Relaxed point defects in GaAlSb2 (R3m)

Each is one defect in a periodic cell, named by the atoms that it adds and removes. Nearby atoms may have rearranged, and its site needn't be the most stable one. Unless it was free, the lattice is the bulk crystal's, which may come from another functional.

One interstitial Al atom (Al25Ga24Sb48, charge +3), relaxed in r2SCAN+rVV10:
97
Lattice="13.0126 7.5128 0 13.0126 -7.5128 0 -4.3375 5.0086 -14.1561" pbc="T T T"
Ga 15.188 1.252 -14.139
Sb 8.679 -2.505 -11.52
Sb 2.158 1.25 -11.521
Sb 6.504 1.226 -11.516
Sb 10.848 1.252 -11.523
Sb 15.175 1.258 -11.504
Sb -0.003 5.01 -11.518
Sb 4.313 5.023 -11.514
Sb 8.693 5.025 -11.518
Sb 13.013 5.011 -11.517
Sb 17.349 5.006 -11.517
Sb 6.503 8.778 -11.525
Sb 10.842 8.77 -11.52
Al 6.509 3.756 -10.795
Al 4.322 -0.002 -10.648
Al 8.69 -0.004 -10.65
Al 13.012 -0.003 -10.642
Al 2.158 3.746 -10.646
Al 10.854 3.748 -10.648
Al -2.167 3.757 -10.641
Al 15.182 3.763 -10.637
Al 19.523 3.766 -10.644
Al 4.344 7.53 -10.647
Al 8.671 7.532 -10.649
Al 13.006 7.514 -10.644
Sb 10.841 -3.757 -7.974
Sb 4.338 -0.048 -7.977
Sb 8.669 -0.048 -7.979
Sb 12.999 0.002 -7.977
Sb 17.3 0.022 -7.977
Sb 19.517 3.75 -7.978
Sb 2.128 3.783 -7.976
Sb 6.504 3.756 -8.018
Sb 10.878 3.781 -7.977
Sb 15.174 3.753 -7.97
Sb 8.71 7.53 -7.978
Sb 13.015 7.514 -7.977
Ga 4.26 2.454 -7.16
Ga 8.762 2.451 -7.166
Ga 6.503 6.359 -7.158
Ga 6.51 -1.276 -7.087
Ga 10.861 -1.264 -7.095
Ga 15.162 -1.242 -7.088
Ga -0.01 2.49 -7.098
Ga 13.026 2.488 -7.092
Ga 17.356 2.523 -7.094
Ga 21.69 2.52 -7.097
Ga 10.864 6.272 -7.089
Ga 15.169 6.251 -7.095
Al 6.516 3.759 -5.317
Sb 12.998 -4.99 -4.457
Sb 6.503 -1.282 -4.452
Sb 10.83 -1.271 -4.454
Sb 15.148 -1.237 -4.453
Sb 13.027 2.523 -4.451
Sb 17.327 2.508 -4.453
Sb 21.709 2.504 -4.456
Sb 15.191 6.246 -4.455
Sb 10.863 6.275 -4.454
Sb 19.509 -1.199 -4.424
Sb 4.3 2.485 -4.425
Sb 8.722 2.472 -4.427
Al 8.673 -2.51 -3.53
Al 13.007 -2.502 -3.53
Al 17.281 -2.461 -3.491
Al 2.037 1.178 -3.484
Al 6.512 1.177 -3.49
Al 10.988 1.172 -3.484
Al 15.18 1.252 -3.527
Al 23.861 1.252 -3.53
Al 19.522 1.411 -3.481
Al 8.735 5.042 -3.494
Al 13.016 5.016 -3.531
Al 17.35 5.006 -3.529
Sb 8.673 -2.519 -0.876
Sb 13.005 -2.503 -0.877
Sb 2.179 1.256 -0.852
Sb 15.176 1.257 -0.875
Sb 23.864 1.252 -0.877
Sb 13.018 5.013 -0.879
Sb 17.346 4.997 -0.877
Sb 17.354 -2.509 -0.847
Sb 19.517 1.24 -0.848
Sb 6.504 1.256 -0.843
Sb 10.832 1.257 -0.848
Sb 8.667 5.008 -0.85
Ga 6.508 -3.751 -0.005
Ga 10.849 -3.759 -0.012
Ga 15.173 -3.75 -0.006
Ga 4.343 -0.024 -0.001
Ga 8.678 -0.025 -0.011
Ga 13.024 -0.006 -0.013
Ga 17.339 0.004 0
Ga 21.708 0.009 0
Ga 10.862 3.769 -0.008
Ga 15.183 3.756 -0.002
Ga 13.014 7.507 -0.003

Ga in place of one Sb atom (Al24Ga25Sb47, charge -2), relaxed in r2SCAN+rVV10:
96
Lattice="13.0126 7.5128 0 13.0126 -7.5128 0 -4.3375 5.0086 -14.1561" pbc="T T T"
Sb 2.16 1.255 -11.551
Sb 8.677 -2.493 -11.513
Sb 6.506 1.256 -11.545
Sb 10.842 1.252 -11.51
Sb 15.187 1.257 -11.516
Sb 0.013 5.005 -11.52
Sb 4.339 5.015 -11.544
Sb 8.66 5 -11.524
Sb 13.01 5.015 -11.51
Sb 17.351 5.029 -11.522
Sb 6.503 8.771 -11.511
Sb 10.843 8.766 -11.515
Al 4.334 0.035 -10.635
Al 8.656 0.017 -10.622
Al 13.02 -0.002 -10.634
Al 2.195 3.744 -10.63
Al 6.484 3.746 -10.625
Al -2.161 3.762 -10.627
Al 10.839 3.762 -10.627
Al 15.19 3.765 -10.63
Al 19.516 3.767 -10.628
Al 4.341 7.495 -10.625
Al 8.676 7.504 -10.634
Al 13.03 7.528 -10.623
Sb 10.839 -3.754 -7.956
Sb 4.334 0 -7.967
Sb 8.679 -0.01 -7.953
Sb 13.018 0 -7.965
Sb 17.353 0.008 -7.953
Sb 2.165 3.754 -7.957
Sb 6.508 3.752 -7.953
Sb 10.838 3.753 -7.953
Sb 15.185 3.758 -7.957
Sb 19.523 3.763 -7.957
Sb 8.672 7.504 -7.964
Sb 13.005 7.513 -7.951
Ga 15.191 -1.255 -7.075
Ga 6.503 -1.244 -7.06
Ga 10.859 -1.249 -7.055
Ga 0.002 2.506 -7.066
Ga 4.341 2.5 -7.074
Ga 8.677 2.492 -7.063
Ga 13.02 2.502 -7.078
Ga 17.363 2.51 -7.064
Ga 21.691 2.492 -7.066
Ga 6.51 6.255 -7.071
Ga 10.846 6.259 -7.066
Ga 15.187 6.265 -7.073
Sb 12.999 -5.003 -4.419
Sb 6.534 -1.268 -4.428
Sb 10.816 -1.269 -4.422
Sb 15.176 -1.252 -4.427
Sb 19.518 -1.248 -4.423
Sb 4.341 2.497 -4.426
Sb 8.676 2.492 -4.417
Sb 13.009 2.502 -4.429
Sb 17.359 2.516 -4.418
Sb 21.682 2.537 -4.432
Sb 10.837 6.271 -4.42
Sb 15.183 6.26 -4.426
Al 13 -2.49 -3.519
Al 17.35 -2.508 -3.537
Al 6.505 1.23 -3.516
Al 10.852 1.232 -3.519
Al 2.163 1.256 -3.537
Al 15.19 1.257 -3.538
Al 19.537 1.259 -3.518
Al 23.833 1.265 -3.516
Al 8.675 5.001 -3.535
Al 13.011 5.01 -3.537
Al 17.367 5.027 -3.517
Al 8.675 -2.505 -3.383
Ga 8.67 -2.503 -0.935
Sb 12.973 -2.53 -0.856
Sb 17.348 -2.506 -0.869
Sb 6.559 1.226 -0.852
Sb 10.805 1.238 -0.854
Sb 2.176 1.253 -0.869
Sb 15.183 1.255 -0.869
Sb 19.513 1.299 -0.854
Sb 23.856 1.312 -0.853
Sb 8.675 5.011 -0.868
Sb 13.011 5.018 -0.87
Sb 17.393 4.982 -0.854
Ga 6.72 -3.642 -0.074
Ga 10.643 -3.625 -0.07
Ga 8.698 -0.238 -0.072
Ga 13 -7.494 -0.016
Ga 15.171 -3.744 -0.013
Ga 4.368 -0.01 -0.027
Ga 13.006 -0.01 -0.033
Ga 17.373 0.005 -0.014
Ga 21.694 0.021 -0.029
Ga 6.509 3.732 -0.018
Ga 10.853 3.741 -0.013
Ga 15.201 3.775 -0.018
